Relaxed surfaces of TaNi2 (I4/mmm)

Miller indices refer to the conventional cell with roughly a = 3.2 Å, c = 8.0 Å. A slab's termination, or an adsorbate's site, needn't be the most stable one. Unless it was free, the lattice is the bulk crystal's, which may come from another functional.

A (112) slab (8 Ni and 4 Ta atoms), relaxed in RPBE:
12
Lattice="4.5188 0 0 0 4.5784 0 0 0 22.098" pbc="T T F"
Ni 0 2.227 7.709
Ta 2.259 3.53 8.124
Ni 0 4.551 8.882
Ni 2.259 1.276 9.238
Ta 0 2.327 10.091
Ni 2.259 3.57 10.564
Ni 0 0.011 11.534
Ta 2.259 1.255 12.007
Ni 0 2.305 12.86
Ni 2.259 3.609 13.216
Ta 0 0.052 13.974
Ni 2.259 1.355 14.389

A (112) slab with O added as an adsorbate (16 Ni, 1 O and 8 Ta atoms), relaxed in RPBE with the first 12 atoms held:
25
Lattice="4.5188 4.5784 0 -4.5188 4.5784 0 0 0 22.098" pbc="T T F"
Ni 0 2.227 6.459
Ni 0 6.805 6.459
Ta -2.259 3.53 6.874
Ta 2.259 3.53 6.874
Ni 0 4.551 7.632
Ni 0 9.129 7.632
Ni -2.259 5.855 7.988
Ni 2.259 5.855 7.988
Ta 0 2.327 8.841
Ta 0 6.905 8.841
Ni -2.259 3.57 9.314
Ni 2.259 3.57 9.314
Ni 0.027 4.611 10.285
Ni 4.487 4.599 10.256
Ta -2.255 5.814 10.748
Ta 2.268 5.858 10.77
Ni 0.027 2.321 11.53
Ni 0.04 6.874 11.718
Ni 2.259 3.593 11.86
Ni -2.238 3.603 11.972
Ta -0.016 4.592 12.733
Ta -0.023 0.127 12.873
Ni -2.22 5.95 13.116
Ni 2.064 5.94 13.266
O 3.483 5.186 14.34

A (112) slab with O added as an adsorbate (16 Ni, 1 O and 8 Ta atoms), relaxed in RPBE with the first 12 atoms held:
25
Lattice="4.5188 4.5784 0 -4.5188 4.5784 0 0 0 22.098" pbc="T T F"
Ni 0 2.227 6.459
Ni 0 6.805 6.459
Ta -2.259 3.53 6.874
Ta 2.259 3.53 6.874
Ni 0 4.551 7.632
Ni 0 9.129 7.632
Ni -2.259 5.855 7.988
Ni 2.259 5.855 7.988
Ta 0 2.327 8.841
Ta 0 6.905 8.841
Ni -2.259 3.57 9.314
Ni 2.259 3.57 9.314
Ni 0 0.053 10.203
Ni 0 4.596 10.274
Ta -2.282 5.838 10.763
Ta 2.282 5.838 10.763
Ni 0 2.318 11.586
Ni 0 6.878 11.599
Ni -2.243 3.62 11.939
Ni 2.243 3.62 11.939
Ta 0 4.625 12.714
Ta 0 0.055 12.974
Ni -2.154 5.966 13.14
Ni 2.154 5.966 13.14
O 0 0.189 14.731
